Relaxed point defects in PtSn3O8 (Pmn21)

Each is one defect in a periodic cell, named by the atoms that it adds and removes. Nearby atoms may have rearranged, and its site needn't be the most stable one. Unless it was free, the lattice is the bulk crystal's, which may come from another functional.

One O vacancy (O95Pt12Sn36), relaxed in r2SCAN+rVV10:
143
Lattice="0 0 9.4097 9.5636 0 18.8194 0 18.6475 0" pbc="T T T"
Sn 0 12.909 0.001
O 0 4.811 1.428
O 0 9.595 1.431
O 0 14.355 1.456
O 0 0.028 1.685
O 0 16.269 3.19
O 0 6.659 3.271
O 0 11.44 3.275
O 1.554 4.256 3.781
O 1.596 9.047 3.78
O 1.595 13.838 3.789
O 1.563 18.609 4.02
Sn 0 8.132 4.7
Sn 0 12.912 4.705
Pt 0 17.563 4.71
Sn 0 3.38 4.754
O 1.604 16.575 5.432
O 1.574 2.349 5.517
O 1.591 7.203 5.624
O 1.594 11.982 5.62
O 0 9.595 6.134
O 0 4.821 6.163
O 0 14.352 6.166
O 0 0.031 6.367
O 3.188 0.046 6.356
Pt 1.591 1.06 7.05
Sn 1.603 5.752 7.066
Sn 1.595 10.52 7.054
Sn 1.596 15.296 7.053
O 0 2.063 7.769
O 3.182 2.063 7.782
O 0 16.281 7.891
O 3.186 16.278 7.89
O 0 6.666 7.98
O 3.203 6.66 7.968
O 0 11.439 7.979
O 3.188 11.442 7.977
O 1.605 4.299 8.506
O 1.597 9.048 8.482
O 1.593 13.838 8.497
O 1.6 18.613 8.718
Sn 3.18 3.334 9.418
Sn 0 3.369 9.373
Sn 0 8.136 9.407
Sn 3.191 8.128 9.405
Sn 3.189 12.911 9.41
Pt 0 17.587 9.405
Pt 3.195 17.589 9.409
O 1.596 16.596 10.143
O 4.782 16.575 10.123
O 4.782 2.365 10.24
O 1.553 2.392 10.258
O 1.595 7.204 10.322
O 4.782 7.205 10.335
O 1.595 11.982 10.327
O 4.782 11.981 10.326
O 3.187 9.593 10.839
O 3.186 4.803 10.851
O 3.188 14.353 10.868
O 3.219 0.044 11.061
Pt 1.505 1.083 11.778
Pt 4.782 1.072 11.757
Sn 1.59 5.738 11.751
Sn 4.782 5.736 11.762
Sn 1.595 10.52 11.762
Sn 4.782 10.516 11.76
Sn 1.594 15.298 11.755
Sn 4.782 15.3 11.757
O 3.167 2.063 12.487
O 3.187 16.282 12.59
O 6.377 16.282 12.59
O 3.179 6.648 12.686
O 6.385 6.648 12.686
O 3.19 11.439 12.684
O 6.374 11.439 12.684
O 4.782 4.304 13.223
O 4.782 9.039 13.186
O 4.782 13.84 13.199
O 4.782 18.611 13.415
Sn 3.186 3.331 14.081
Sn 6.378 3.331 14.081
Sn 3.189 8.123 14.114
Sn 6.375 8.123 14.114
Sn 3.189 12.911 14.114
Sn 6.375 12.911 14.114
Pt 3.184 17.586 14.102
Pt 6.38 17.586 14.102
O 4.782 16.591 14.832
O 4.782 2.377 14.95
O 4.782 7.188 15.029
O 4.782 11.979 15.028
O 3.17 4.796 15.531
O 6.393 4.796 15.531
O 3.189 9.591 15.544
O 6.375 9.591 15.544
O 3.191 14.348 15.575
O 6.372 14.348 15.575
O 6.375 0.046 15.766
Pt 4.782 1.07 16.459
Pt 7.972 1.06 16.46
Sn 4.782 5.704 16.451
Sn 7.961 5.752 16.475
Sn 4.782 10.52 16.464
Sn 7.969 10.52 16.464
Sn 4.782 15.302 16.461
Sn 7.967 15.296 16.463
O 6.381 2.063 17.191
O 6.377 16.278 17.299
O 6.361 6.66 17.378
O 6.376 11.442 17.386
O 4.782 4.279 17.925
O 7.959 4.299 17.916
O 7.967 9.048 17.891
O 4.782 9.053 17.898
O 4.782 13.84 17.905
O 7.97 13.838 17.907
O 4.782 18.604 18.116
O 7.964 18.613 18.128
Sn 6.384 3.334 18.827
Sn 6.373 8.128 18.814
Sn 6.375 12.911 18.819
Pt 6.369 17.589 18.819
O 7.968 16.596 19.553
O 8.011 2.392 19.668
O 7.969 7.204 19.732
O 7.969 11.982 19.737
O 6.377 9.593 20.249
O 6.378 4.803 20.261
O 6.375 14.353 20.278
O 6.344 0.044 20.47
Pt 8.059 1.083 21.187
Sn 7.974 5.738 21.161
Sn 7.968 10.52 21.172
Sn 7.969 15.298 21.165
O 6.396 2.063 21.897
O 8.009 4.256 22.6
O 7.967 9.047 22.599
O 7.969 13.838 22.608
O 8.001 18.609 22.84
O 7.99 2.349 24.337
O 7.96 16.575 24.251
O 7.973 7.203 24.443
O 7.97 11.982 24.44
